Relaxed point defects in Sr2ZnS3 (Pnma)

Each is one defect in a periodic cell, named by the atoms that it adds and removes. Nearby atoms may have rearranged, and its site needn't be the most stable one. Unless it was free, the lattice is the bulk crystal's, which may come from another functional.

Cu in place of one Zn atom (CuS96Sr64Zn31, atomic moments summing to 0.8 μB), relaxed in r2SCAN:
192
Lattice="16.9611 0 0 8.4805 16.2886 0 8.4805 0 16.4377" pbc="T T T"
Sr 6.425 3.053 0.685
Sr 14.901 3.054 0.689
Sr 6.42 7.127 0.688
Sr 14.901 7.127 0.689
Sr 6.42 11.198 0.689
Sr 14.9 11.196 0.688
Sr 14.905 15.271 0.686
Sr 23.382 15.27 0.69
S 9.549 3.05 1.181
S 18.032 3.053 1.176
S 9.546 7.127 1.178
S 18.029 7.126 1.175
S 9.55 11.198 1.176
S 18.029 11.197 1.179
S 9.55 15.271 1.177
S 18.026 15.274 1.179
S 4.294 1.016 1.632
S 12.769 1.017 1.629
S 4.292 5.089 1.632
S 12.77 5.09 1.629
S 12.771 9.16 1.631
S 21.252 9.162 1.631
S 12.773 13.235 1.634
S 21.25 13.233 1.63
Zn 3.151 3.054 2.199
Zn 11.633 3.054 2.198
Zn 11.629 7.126 2.194
Zn 20.111 7.127 2.193
Zn 11.632 11.197 2.196
Zn 20.112 11.198 2.197
Zn 11.631 15.27 2.201
Zn 20.11 15.271 2.195
Sr 9.155 1.019 3.534
Sr 17.638 1.019 3.523
Sr 9.157 5.09 3.53
Sr 17.639 5.093 3.523
Sr 9.158 9.163 3.526
Sr 17.639 9.164 3.526
Sr 9.159 13.233 3.524
Sr 17.638 13.236 3.53
S 6.934 3.055 3.729
S 15.418 3.057 3.708
S 6.939 7.128 3.713
S 15.419 7.129 3.713
S 15.419 11.2 3.713
S 23.9 11.198 3.714
S 15.415 15.271 3.728
S 23.899 15.269 3.709
S 11.178 3.054 4.495
S 19.661 3.057 4.497
S 11.179 7.126 4.493
S 19.661 7.13 4.493
S 11.181 11.197 4.494
S 19.659 11.201 4.495
S 11.18 15.27 4.498
S 19.658 15.272 4.494
Sr 4.912 1.019 4.691
Sr 13.398 1.019 4.687
Sr 13.397 5.09 4.684
Sr 21.876 5.093 4.689
Sr 13.398 9.163 4.685
Sr 21.879 9.164 4.685
Sr 13.396 13.233 4.689
Sr 21.878 13.236 4.684
Zn 7.383 3.044 6.028
Zn 15.866 3.057 6.005
Zn 7.391 7.124 6.009
Zn 15.872 7.129 6.01
Zn 15.871 11.201 6.009
Zn 24.351 11.194 6.012
Zn 15.867 15.279 6.027
Zn 24.348 15.267 6.006
S 8.536 1.017 6.587
S 17.008 1.017 6.563
S 8.521 5.083 6.582
S 17.013 5.091 6.572
S 8.531 9.158 6.576
S 17.011 9.165 6.576
S 17.004 13.239 6.582
S 25.493 13.231 6.574
S 13.788 3.051 7.029
S 13.789 7.126 7.028
S 22.27 7.124 7.031
S 13.79 11.2 7.032
S 22.268 11.198 7.029
S 22.269 15.274 7.029
S 5.296 3.034 7.056
S 13.778 15.29 7.055
Sr 19.115 3.049 7.547
Sr 10.665 3.054 7.522
Sr 10.66 7.125 7.521
Sr 19.139 7.133 7.523
Sr 10.659 11.192 7.522
Sr 19.14 11.2 7.52
Sr 19.146 15.271 7.521
Sr 27.597 15.275 7.544
Sr 6.324 1.018 8.93
Sr 14.826 1.018 8.905
Sr 14.785 5.086 8.904
Sr 23.251 5.09 8.911
Sr 14.774 9.159 8.907
Sr 23.254 9.166 8.907
Sr 14.771 13.236 8.911
Sr 23.263 13.239 8.904
S 11.647 1.018 9.394
S 11.645 5.091 9.392
S 20.124 5.101 9.394
S 11.646 9.157 9.395
S 20.126 9.169 9.395
S 20.126 13.234 9.392
S 28.604 13.225 9.394
S 20.081 1.017 9.462
S 16.908 3.063 9.839
S 16.904 7.141 9.846
S 25.382 7.126 9.847
S 16.902 11.204 9.847
S 25.383 11.188 9.846
S 25.385 15.262 9.838
S 8.425 3.057 9.851
S 16.906 15.272 9.85
Zn 9.568 1.019 10.413
Cu 18.025 1.008 10.429
Zn 9.562 5.092 10.41
Zn 18.029 5.089 10.403
Zn 18.043 9.17 10.414
Zn 26.524 9.159 10.415
Zn 18.043 13.236 10.41
Zn 26.509 13.237 10.403
Sr 12.033 3.053 11.74
Sr 20.505 3.067 11.746
Sr 12.036 7.123 11.745
Sr 20.514 7.129 11.745
Sr 12.034 11.194 11.746
Sr 20.517 11.2 11.746
Sr 20.514 15.27 11.74
Sr 28.987 15.255 11.746
S 14.246 1.016 11.922
S 22.737 1.016 11.938
S 14.255 5.087 11.933
S 22.737 5.091 11.938
S 14.252 9.162 11.936
S 22.733 9.16 11.937
S 14.256 13.231 11.938
S 22.734 13.235 11.934
S 10.014 1.016 12.714
S 18.512 1.016 12.663
S 10.013 5.089 12.711
S 18.491 5.102 12.71
S 18.495 9.168 12.714
S 26.976 9.156 12.715
S 18.494 13.233 12.711
S 26.971 13.222 12.709
Sr 16.285 3.051 12.87
Sr 24.758 3.053 12.906
Sr 16.275 7.132 12.901
Sr 24.757 7.125 12.904
Sr 16.276 11.198 12.905
Sr 24.755 11.192 12.902
Sr 16.278 15.269 12.906
Sr 24.764 15.27 12.873
Zn 13.821 1.018 14.219
Zn 22.281 1.017 14.233
Zn 13.81 5.088 14.231
Zn 22.288 5.094 14.236
Zn 13.802 9.159 14.234
Zn 22.283 9.161 14.234
Zn 22.287 13.236 14.233
Zn 30.769 13.233 14.236
S 12.677 3.049 14.801
S 21.144 3.057 14.801
S 12.665 7.123 14.803
S 21.144 7.128 14.804
S 21.145 11.201 14.803
S 29.626 11.198 14.804
S 21.157 15.278 14.802
S 29.624 15.269 14.802
S 15.921 1.018 15.224
S 24.364 1.017 15.255
S 15.889 5.09 15.252
S 24.369 5.092 15.257
S 15.886 9.163 15.255
S 24.366 9.161 15.255
S 15.889 13.234 15.257
S 24.368 13.234 15.253
Sr 10.537 1.017 15.74
Sr 19.031 1.018 15.747
Sr 19.012 5.091 15.741
Sr 27.498 5.089 15.741
Sr 19.015 9.163 15.742
Sr 27.496 9.162 15.742
Sr 19.018 13.236 15.742
Sr 27.492 13.233 15.741

Ag in place of one Zn atom (AgS48Sr32Zn15, charge -1), relaxed in r2SCAN:
96
Lattice="8.4805 -8.1443 0 8.4805 8.1443 0 0 0 16.4377" pbc="T T T"
Sr 6.421 -5.088 0.689
Sr 6.422 -1.035 0.687
Sr 14.901 -1.027 0.688
Sr 6.422 3.065 0.687
S 9.545 -5.079 1.194
S 9.56 -1.02 1.173
S 9.559 3.057 1.173
S 9.546 7.117 1.194
S 4.293 -3.054 1.643
S 12.774 -3.052 1.644
S 12.783 1.019 1.638
S 4.307 1.018 1.651
Zn 11.633 -5.09 2.202
Zn 3.152 -1.014 2.204
Zn 11.639 -1.013 2.197
Zn 11.639 3.056 2.195
Sr 9.166 -7.124 3.534
Sr 9.166 -3.053 3.526
Sr 9.167 1.02 3.516
Sr 9.166 5.09 3.526
S 6.944 -5.09 3.719
S 6.949 -1.015 3.706
S 15.425 -1.017 3.718
S 6.948 3.053 3.707
S 11.182 -5.088 4.499
S 2.7 -1.018 4.501
S 11.187 -1.015 4.491
S 11.188 3.052 4.491
Sr 13.403 -3.055 4.696
Sr 4.923 -3.05 4.695
Sr 4.92 1.019 4.699
Sr 13.409 1.018 4.7
Zn 7.398 -5.078 6.022
Zn 7.406 -1.018 6.009
Zn 15.872 -1.025 6.023
Zn 7.406 3.06 6.01
S 8.538 -7.127 6.571
S 8.549 -3.047 6.552
S 8.553 1.019 6.554
S 8.549 5.086 6.552
S 5.315 -5.096 7.034
S 5.32 -1.023 6.998
S 13.791 -1.01 7.036
S 5.32 3.06 6.997
Sr 10.662 -1.023 7.525
Sr 10.663 3.053 7.525
Sr 10.645 -5.117 7.594
Sr 2.163 -0.995 7.598
Sr 6.262 -3.022 8.913
Sr 6.287 1.021 8.89
Sr 14.865 1.017 8.922
Sr 6.26 5.06 8.914
S 11.635 -3.039 9.408
S 3.343 1.017 9.354
S 11.652 1.015 9.401
S 11.64 5.07 9.408
S 8.336 -4.933 9.802
S 8.411 -0.983 9.844
S 8.414 3.022 9.846
S 8.336 6.966 9.8
Ag 9.501 -7.132 10.404
Zn 9.529 -3.017 10.411
Zn 9.565 1.016 10.419
Zn 9.536 5.053 10.413
Sr 3.518 -0.977 11.744
Sr 12.046 -1.026 11.745
Sr 3.52 3.006 11.744
Sr 12.044 3.056 11.745
S 14.255 1.016 11.942
S 5.758 -3.041 11.951
S 5.791 1.015 11.959
S 5.759 5.069 11.951
S 10.022 -3.041 12.713
S 10.021 1.014 12.722
S 10.023 5.069 12.716
Sr 7.837 -5.109 12.857
Sr 7.793 -1.024 12.901
S 1.593 1.017 12.899
Sr 7.794 3.053 12.903
Sr 7.838 7.138 12.857
Zn 5.33 -3.058 14.237
Zn 5.326 1.015 14.238
Zn 13.808 1.014 14.238
Zn 5.332 5.092 14.237
S 4.208 -1.024 14.834
S 12.66 -1.02 14.809
S 4.211 3.06 14.832
S 12.664 3.054 14.807
S 7.42 -3.069 15.251
S 7.417 1.015 15.267
S 15.872 1.015 15.27
S 7.421 5.098 15.252
Sr 10.539 -3.068 15.733
Sr 10.543 1.021 15.739
Sr 10.539 5.102 15.733
Sr 2.079 1.021 15.789

Ag in place of one Zn atom (AgS48Sr32Zn15, charge +1), loosely relaxed in r2SCAN:
96
Lattice="8.4805 -8.1443 0 8.4805 8.1443 0 0 0 16.4377" pbc="T T T"
Sr 6.481 -5.121 0.656
Sr 6.432 -1.02 0.706
Sr 14.959 -0.994 0.657
Sr 6.429 3.049 0.706
S 9.564 -5.08 1.212
S 1.079 -1.028 1.209
S 9.554 -1.008 1.186
S 9.551 3.046 1.186
S 4.306 -3.055 1.633
S 12.784 -3.056 1.634
S 12.801 1.019 1.614
S 4.276 1.013 1.681
Zn 11.644 -1.013 2.195
Zn 11.642 3.054 2.193
Zn 11.635 -5.064 2.265
Zn 3.149 -1.049 2.266
Sr 9.13 -3.032 3.539
Sr 9.133 1.02 3.527
Sr 9.129 5.071 3.539
Sr 9.147 -7.124 3.562
S 6.929 -5.085 3.717
S 6.894 -1.002 3.735
S 15.411 -1.019 3.718
S 6.895 3.042 3.738
S 11.16 -1.004 4.48
S 11.16 3.046 4.479
S 11.138 -5.067 4.552
S 2.655 -1.038 4.553
Sr 13.382 1.02 4.648
Sr 13.368 -3.053 4.68
Sr 4.887 -3.05 4.68
Sr 4.856 1.019 4.714
Zn 7.344 -5.068 6.015
Zn 7.317 -0.985 6.024
Zn 15.83 -1.041 6.016
Zn 7.324 3.014 6.026
S 8.485 -7.127 6.6
S 8.474 -3.016 6.56
S 8.519 1.012 6.59
S 8.477 5.047 6.561
S 13.726 -1.059 6.988
S 13.723 3.1 6.989
S 5.223 -0.908 7.095
S 5.227 2.947 7.094
Sr 10.637 -1.023 7.511
Sr 10.636 3.054 7.511
Sr 10.52 -5.041 7.588
Sr 2.04 -1.069 7.591
Sr 14.538 1.022 8.817
Sr 6.208 -2.982 8.881
Sr 6.483 1.018 8.931
Sr 6.207 5.026 8.88
S 11.663 -3.051 9.41
S 11.62 1.017 9.407
S 11.66 5.083 9.412
S 8.253 -4.801 9.738
S 8.253 6.84 9.739
Ag 8.821 -7.126 9.945
S 8.456 -0.99 9.883
S 8.454 3.03 9.884
S 2.904 1.018 10.05
Zn 9.579 -3.009 10.427
Zn 9.576 5.047 10.428
Zn 9.567 1.02 10.476
Sr 3.745 -1.199 11.821
Sr 12.077 -1 11.762
Sr 12.077 3.032 11.763
Sr 3.749 3.233 11.818
S 5.843 1.016 11.944
S 14.302 1.016 11.891
S 5.864 -3.111 11.978
S 1.913 1.02 12.015
S 5.863 5.142 11.979
S 10.07 -3.051 12.727
S 10.07 5.082 12.729
Sr 7.873 -5.075 12.772
S 10.075 1.015 12.756
Sr 7.872 7.106 12.769
Sr 7.849 -1.011 12.946
Sr 7.849 3.043 12.947
Zn 5.36 1.023 14.233
Zn 13.918 1.02 14.191
Zn 5.386 -3.084 14.274
Zn 5.376 5.12 14.273
S 4.203 -1.014 14.807
S 12.746 -0.982 14.812
S 12.748 3.024 14.811
S 4.195 3.056 14.806
S 7.634 -7.13 15.069
S 7.461 -3.052 15.265
S 7.424 1.016 15.275
S 7.453 5.084 15.263
Sr 10.565 -3.046 15.77
Sr 10.589 1.021 15.771
Sr 10.564 5.083 15.77
Sr 2.184 1.02 15.916

Ag in place of one Zn atom (AgS48Sr32Zn15, charge +3), loosely relaxed in r2SCAN:
96
Lattice="8.4805 -8.1443 0 8.4805 8.1443 0 0 0 16.4377" pbc="T T T"
Sr 6.461 -5.083 0.738
Sr 14.948 -1.019 0.72
Sr 6.445 3.059 0.72
Sr 6.46 -0.975 0.772
S 9.536 -5.05 1.241
S 9.562 -1 1.21
S 9.571 3.052 1.2
S 9.556 7.103 1.222
S 4.335 -3.065 1.611
S 12.792 -3.053 1.622
S 4.3 1.019 1.64
S 12.822 1.017 1.636
Zn 11.653 -5.06 2.207
Zn 3.191 -1.064 2.171
Zn 11.659 -1.014 2.205
Zn 11.662 3.049 2.203
Sr 9.214 1.014 3.54
Sr 9.184 5.065 3.544
Sr 9.204 -7.143 3.576
Sr 9.193 -3.069 3.578
S 6.976 3.031 3.724
S 7.003 -5.14 3.806
S 6.993 -1.051 3.763
S 15.484 -1.009 3.782
S 2.769 -1.046 4.448
S 11.22 -5.101 4.497
S 11.207 -1.039 4.501
S 11.235 3.053 4.509
Sr 4.983 -3.106 4.663
Sr 13.443 -3.054 4.66
Sr 4.969 0.998 4.654
Sr 13.42 0.987 4.702
Zn 7.454 -1.056 6.035
Zn 7.445 3.022 6.003
Zn 7.424 -5.136 6.097
Zn 7.416 7.073 6.086
S 8.573 0.98 6.584
S 8.557 5.034 6.609
S 8.536 -3.1 6.707
S 8.588 -7.187 6.774
S 13.781 -1.074 7.031
S 5.349 -1.017 7.035
S 5.333 2.955 6.99
S 5.341 -5.12 7.104
Sr 2.348 -1.174 7.282
Sr 10.768 -5.085 7.435
Sr 10.698 -1.025 7.521
Sr 10.676 2.989 7.541
Sr 6.198 -3.017 8.938
Sr 14.648 0.924 8.945
Sr 6.459 0.996 8.874
Sr 6.157 4.959 8.869
S 3.348 0.975 9.247
S 11.647 -3.074 9.414
S 11.606 5.095 9.397
S 11.643 0.987 9.451
Ag 1.146 0.316 9.746
S 8.436 -1.001 9.894
S 8.434 3.006 9.884
S 8.054 6.795 9.908
S 8.477 -4.984 9.972
Zn 9.517 5.016 10.422
Zn 9.617 -2.893 10.483
Zn 9.568 1.011 10.48
S 9.444 -6.132 11.384
Sr 3.632 -1.052 11.66
Sr 3.691 3.142 11.698
Sr 12.049 -0.99 11.815
Sr 12.004 3.057 11.78
S 5.749 1.031 11.925
S 5.723 -2.991 11.966
S 14.255 1.054 11.967
S 5.754 5.098 11.998
S 10.012 5.201 12.704
S 9.969 -3.093 12.762
S 10.021 1.024 12.773
Sr 7.786 -0.972 12.948
Sr 7.804 3.057 12.936
Sr 7.686 7.078 12.915
Sr 7.498 -4.929 13.158
Zn 5.286 1.042 14.233
Zn 5.244 -2.917 14.307
Zn 13.835 0.994 14.276
Zn 5.289 5.05 14.298
S 4.019 -0.932 14.714
S 4.063 3.033 14.741
S 12.698 -1.005 14.842
S 12.743 3.071 14.804
S 7.553 -7.132 15.179
S 7.345 -2.953 15.314
S 7.358 1.031 15.253
S 7.395 5.073 15.26
Sr 10.52 -3.034 15.786
Sr 10.568 1.036 15.783
Sr 10.509 5.079 15.754
Sr 2.113 1.047 15.972

Ag in place of one Zn atom (AgS48Sr32Zn15, atomic moments summing to 0.7 μB), relaxed in r2SCAN:
96
Lattice="8.4805 -8.1443 0 8.4805 8.1443 0 0 0 16.4377" pbc="T T T"
Sr 6.425 -5.083 0.684
Sr 6.42 -1.032 0.69
Sr 14.905 -1.03 0.684
Sr 6.42 3.063 0.69
S 9.548 -5.083 1.19
S 1.065 -1.021 1.189
S 9.55 -1.016 1.179
S 9.551 3.055 1.18
S 4.291 -3.058 1.636
S 12.771 -3.049 1.637
S 4.297 1.016 1.642
S 12.784 1.019 1.626
Zn 11.634 -5.085 2.2
Zn 3.149 -1.022 2.202
Zn 11.635 -1.011 2.198
Zn 11.635 3.053 2.199
Sr 9.156 -7.124 3.538
Sr 9.153 -3.049 3.528
Sr 9.159 1.02 3.52
Sr 9.154 5.088 3.529
S 6.938 -5.089 3.717
S 6.934 -1.011 3.724
S 15.417 -1.018 3.716
S 6.933 3.051 3.722
S 11.173 -5.083 4.494
S 2.692 -1.021 4.497
S 11.177 -1.014 4.493
S 11.177 3.054 4.494
Sr 4.914 -3.053 4.687
Sr 13.393 -3.052 4.688
Sr 4.902 1.02 4.69
Sr 13.398 1.02 4.687
Zn 7.386 -5.086 6.016
Zn 7.39 -1.007 6.02
Zn 15.858 -1.028 6.017
Zn 7.384 3.045 6.018
S 8.526 -7.132 6.587
S 8.519 -3.042 6.568
S 8.537 1.019 6.57
S 8.518 5.075 6.569
S 5.303 -5.085 7.028
S 5.293 -0.986 7.029
S 13.776 -1.02 7.03
S 5.291 3.026 7.03
Sr 10.629 -5.077 7.533
Sr 2.147 -1.036 7.536
Sr 10.658 -1.017 7.526
Sr 10.661 3.049 7.526
Sr 6.253 -3.018 8.904
Sr 6.348 1.02 8.911
Sr 14.811 1.018 8.903
Sr 6.251 5.06 8.904
S 11.63 -3.055 9.406
S 3.268 1.017 9.382
S 11.658 1.016 9.402
S 11.636 5.089 9.403
S 8.334 -4.947 9.802
S 8.337 6.982 9.804
S 8.418 -0.988 9.852
S 8.421 3.029 9.854
Ag 9.492 -7.127 10.391
Zn 9.531 -3.02 10.414
Zn 9.573 1.018 10.42
Zn 9.54 5.056 10.416
Sr 12.044 -1.017 11.747
Sr 12.044 3.049 11.747
Sr 3.554 -1.034 11.765
Sr 3.554 3.066 11.766
S 5.769 -3.049 11.944
S 5.773 1.016 11.944
S 14.269 1.017 11.937
S 5.77 5.082 11.944
S 10.02 -3.045 12.711
S 10.021 1.016 12.721
S 10.022 5.077 12.715
S 1.596 1.015 12.802
Sr 7.811 -5.081 12.879
Sr 7.798 -1.018 12.909
Sr 7.798 3.049 12.909
Sr 7.811 7.113 12.879
Zn 5.329 -3.055 14.239
Zn 5.327 1.016 14.233
Zn 13.819 1.021 14.232
Zn 5.332 5.093 14.239
S 4.193 -1.021 14.818
S 12.677 -1.012 14.805
S 4.196 3.058 14.815
S 12.674 3.053 14.807
S 7.433 -7.129 15.237
S 7.415 -3.058 15.251
S 7.408 1.016 15.261
S 7.417 5.09 15.252
Sr 10.539 -3.054 15.741
Sr 10.545 1.02 15.743
Sr 10.538 5.093 15.743
Sr 2.097 1.021 15.798

Ag in place of one Zn atom (AgS48Sr32Zn15, charge +2, atomic moments summing to 0.7 μB), relaxed in r2SCAN:
96
Lattice="8.4805 -8.1443 0 8.4805 8.1443 0 0 0 16.4377" pbc="T T T"
Sr 6.454 -5.08 0.736
Sr 14.945 -1.017 0.716
Sr 6.448 3.064 0.724
Sr 6.464 -0.969 0.779
S 9.54 -5.045 1.239
S 9.566 -0.998 1.202
S 9.573 3.054 1.193
S 9.556 7.102 1.222
S 4.335 -3.062 1.614
S 12.795 -3.056 1.625
S 4.304 1.02 1.643
S 12.823 1.017 1.639
Zn 11.652 -5.063 2.217
Zn 3.191 -1.061 2.176
Zn 11.658 -1.016 2.202
Zn 11.661 3.05 2.2
Sr 9.213 1.01 3.542
Sr 9.184 5.063 3.545
Sr 9.2 -7.147 3.584
Sr 9.195 -3.07 3.58
S 6.979 3.027 3.716
S 6.997 -5.136 3.793
S 6.996 -1.054 3.751
S 15.476 -1.018 3.773
S 2.767 -1.047 4.449
S 11.218 -5.108 4.503
S 11.21 -1.04 4.498
S 11.232 3.05 4.504
Sr 4.984 -3.102 4.669
Sr 13.443 -3.065 4.666
Sr 4.975 0.996 4.662
Sr 13.421 0.988 4.707
Zn 7.457 -1.067 6.032
Zn 7.444 3.026 6.004
Zn 7.429 -5.145 6.089
Zn 7.424 7.076 6.082
S 8.57 0.979 6.58
S 8.572 5.04 6.598
S 8.595 -7.187 6.735
S 8.551 -3.113 6.705
S 13.788 -1.072 7.027
S 5.359 -1.048 7.019
S 5.333 2.97 6.979
S 5.347 -5.13 7.101
Sr 2.369 -1.166 7.289
Sr 10.775 -5.102 7.46
Sr 10.696 -1.03 7.52
Sr 10.671 2.986 7.536
Sr 6.216 -3.033 8.933
Sr 14.682 0.918 8.949
Sr 6.423 0.993 8.871
Sr 6.171 4.954 8.867
S 3.389 0.978 9.255
S 11.648 -3.065 9.419
S 11.647 0.986 9.442
S 11.599 5.086 9.399
Ag 1.201 0.275 9.762
S 8.423 -1.01 9.886
S 8.423 2.998 9.877
S 8.037 6.804 9.943
S 8.512 -5.028 10.006
Zn 9.496 5.024 10.416
Zn 9.608 -2.912 10.489
Zn 9.566 1.007 10.46
S 9.404 -6.195 11.478
Sr 3.632 -1.045 11.649
Sr 3.655 3.137 11.695
Sr 12.042 -0.986 11.807
Sr 11.995 3.068 11.772
S 5.753 1.042 11.934
S 5.726 -2.981 11.966
S 14.239 1.074 11.967
S 5.744 5.092 11.993
S 10.007 5.208 12.706
S 9.976 -3.047 12.77
S 10.019 1.039 12.762
Sr 7.791 -0.961 12.946
Sr 7.801 3.064 12.926
Sr 7.675 7.094 12.901
Sr 7.496 -4.908 13.157
Zn 5.291 1.048 14.235
Zn 5.235 -2.909 14.305
Zn 13.827 1.014 14.269
Zn 5.285 5.049 14.286
S 4.014 -0.924 14.713
S 4.06 3.032 14.749
S 12.706 -0.997 14.839
S 12.727 3.086 14.807
S 7.542 -7.121 15.181
S 7.334 -2.944 15.319
S 7.359 1.036 15.264
S 7.387 5.074 15.261
Sr 10.501 5.087 15.748
Sr 10.528 -3.023 15.779
Sr 10.567 1.034 15.776
Sr 2.11 1.044 15.976

Bi in place of one S atom (BiS47Sr32Zn16, charge -1), loosely relaxed in r2SCAN:
96
Lattice="8.4805 -8.1443 0 8.4805 8.1443 0 0 0 16.4377" pbc="T T T"
Sr 6.421 -5.092 0.691
Sr 6.42 -1.022 0.708
Sr 14.901 -1.024 0.689
Sr 6.42 3.052 0.707
S 9.551 -5.093 1.165
S 1.067 -1.014 1.165
S 9.551 -1.015 1.183
S 9.551 3.05 1.181
S 4.287 -3.058 1.595
S 12.766 -3.049 1.595
S 4.295 1.017 1.609
S 12.784 1.019 1.629
Zn 11.639 -5.085 2.177
Zn 3.155 -1.022 2.177
Zn 11.644 -1.009 2.198
Zn 11.644 3.05 2.198
Sr 9.149 -7.126 3.518
Sr 9.166 -3.046 3.535
Sr 9.177 1.019 3.529
Sr 9.166 5.081 3.535
S 6.912 -5.018 3.664
S 15.392 -1.09 3.665
S 6.943 -0.994 3.719
S 6.943 3.029 3.716
S 11.209 -5.06 4.453
S 2.727 -1.048 4.454
S 11.197 -0.999 4.481
S 11.197 3.036 4.483
Sr 13.397 -3.062 4.657
Sr 4.915 -3.048 4.657
Sr 4.892 1.018 4.678
Sr 13.488 1.019 4.721
Zn 7.368 -4.989 6.001
Zn 7.415 -0.993 6.018
Zn 7.424 3.023 6.012
Zn 7.364 7.025 6.003
S 8.543 -2.975 6.58
S 8.562 1.012 6.595
S 8.54 5.009 6.58
Bi 8.628 -7.128 6.765
S 5.227 -4.996 7.026
S 13.704 -1.109 7.025
S 5.328 -1 7.038
S 5.338 3.039 7.037
Sr 10.819 -4.999 7.536
Sr 2.329 -1.103 7.541
Sr 10.668 -1.024 7.527
Sr 10.667 3.054 7.528
Sr 6.33 -3.05 8.912
Sr 6.301 1.017 8.936
Sr 14.65 1.02 8.914
Sr 6.328 5.095 8.912
S 3.223 1.02 9.449
S 11.627 1.017 9.429
S 11.659 -3.007 9.477
S 11.66 5.042 9.476
S 8.416 -5.04 9.938
S 8.42 -1.008 9.897
S 8.417 3.045 9.895
S 8.421 7.073 9.939
Zn 1.073 1.018 10.338
Zn 9.558 -3.049 10.472
Zn 9.548 1.017 10.452
Zn 9.559 5.078 10.473
Sr 3.549 -1.014 11.766
Sr 12.035 -1.023 11.784
Sr 3.547 3.049 11.765
Sr 12.036 3.055 11.785
S 14.25 1.015 11.947
S 5.777 -3.05 11.955
S 5.786 1.018 11.967
S 5.779 5.084 11.954
S 1.525 1.015 12.702
S 10.015 1.017 12.749
S 10.024 -3.039 12.773
S 10.025 5.074 12.772
Sr 7.803 -5.089 12.916
Sr 7.791 -1.02 12.936
Sr 7.792 3.052 12.936
Sr 7.804 7.121 12.916
Zn 5.324 -3.054 14.243
Zn 13.81 1.016 14.241
Zn 5.323 5.085 14.241
Zn 5.326 1.016 14.253
S 4.183 -1.016 14.809
S 12.673 -1.015 14.811
S 4.184 3.05 14.808
S 12.672 3.05 14.814
S 7.403 -3.05 15.267
S 7.408 1.015 15.276
S 15.892 1.015 15.256
S 7.401 5.077 15.266
Sr 2.049 1.018 15.725
Sr 10.543 -3.051 15.758
Sr 10.549 1.016 15.759
Sr 10.541 5.09 15.759

Bi in place of one S atom (BiS47Sr32Zn16, charge +1, atomic moments summing to 1.4 μB), relaxed in r2SCAN:
96
Lattice="8.4805 -8.1443 0 8.4805 8.1443 0 0 0 16.4377" pbc="T T T"
Sr 6.405 -5.071 0.671
Sr 6.418 -1.019 0.686
Sr 14.884 -1.043 0.669
Sr 6.416 3.048 0.686
S 9.554 -5.074 1.138
S 9.551 7.111 1.135
S 9.554 -1.015 1.188
S 9.55 3.051 1.185
S 4.28 -3.05 1.631
S 12.76 -3.061 1.632
S 4.272 1.014 1.624
S 12.8 1.019 1.643
Zn 11.631 -5.087 2.183
Zn 3.146 -1.024 2.182
Zn 11.641 -1.002 2.196
Zn 11.635 3.042 2.195
Sr 9.175 -7.127 3.28
Sr 9.172 -3.028 3.505
Sr 9.167 1.019 3.522
Sr 9.172 5.062 3.501
S 6.958 -5.071 3.724
S 6.934 -1.008 3.712
S 15.437 -1.041 3.714
S 6.934 3.043 3.711
S 11.136 -5.116 4.486
S 2.654 -0.992 4.485
S 11.202 -1.012 4.498
S 11.202 3.049 4.498
Sr 13.37 -3.08 4.637
Sr 4.888 -3.027 4.636
Sr 4.9 1.018 4.667
Sr 13.428 1.017 4.696
Zn 7.364 -4.801 5.998
Zn 7.408 -0.988 5.998
Zn 7.41 3.009 5.997
Zn 7.366 6.826 5.985
Bi 8.547 -7.131 6.645
S 8.589 -2.943 6.596
S 8.54 1.01 6.587
S 8.586 4.966 6.591
S 5.326 -1.029 7.022
S 13.814 -1.02 7.049
S 5.329 3.069 7.022
S 5.329 -5.082 7.054
Sr 10.864 -4.916 7.549
Sr 10.66 -0.973 7.537
Sr 10.658 3.004 7.537
Sr 2.38 -1.194 7.551
Sr 6.321 -3.039 8.939
Sr 6.303 1.019 8.908
Sr 6.322 5.087 8.935
Sr 14.572 1.018 9.084
S 3.158 1.018 9.341
S 11.627 1.018 9.447
S 11.678 -2.976 9.453
S 11.677 5.01 9.453
S 8.43 -5.095 9.819
S 8.433 7.131 9.821
S 8.424 -1.008 9.869
S 8.418 3.048 9.865
Zn 9.562 -3.054 10.419
Zn 1.086 1.017 10.391
Zn 9.561 5.084 10.42
Zn 9.537 1.021 10.467
Sr 3.558 -1.023 11.761
Sr 12.017 -1.022 11.81
Sr 3.559 3.056 11.761
Sr 12.015 3.055 11.812
S 5.777 -3.069 11.946
S 5.766 1.016 11.932
S 5.777 5.101 11.945
S 14.237 1.017 12.002
S 10.004 -3.065 12.713
S 1.534 1.016 12.687
S 10.001 1.016 12.749
S 10.004 5.098 12.713
Sr 7.802 -5.092 12.916
Sr 7.784 -1.025 12.918
Sr 7.785 3.057 12.917
Sr 7.801 7.124 12.914
Zn 5.327 -3.052 14.24
Zn 5.324 1.015 14.235
Zn 5.326 5.085 14.239
Zn 13.802 1.014 14.297
S 4.182 -1.02 14.797
S 12.664 -1.023 14.828
S 4.184 3.054 14.796
S 12.667 3.056 14.826
S 7.408 -3.05 15.255
S 7.403 1.016 15.253
S 15.9 1.015 15.269
S 7.407 5.08 15.254
Sr 10.535 -3.04 15.726
Sr 2.068 1.02 15.7
Sr 10.535 5.074 15.725
Sr 10.53 1.02 15.756
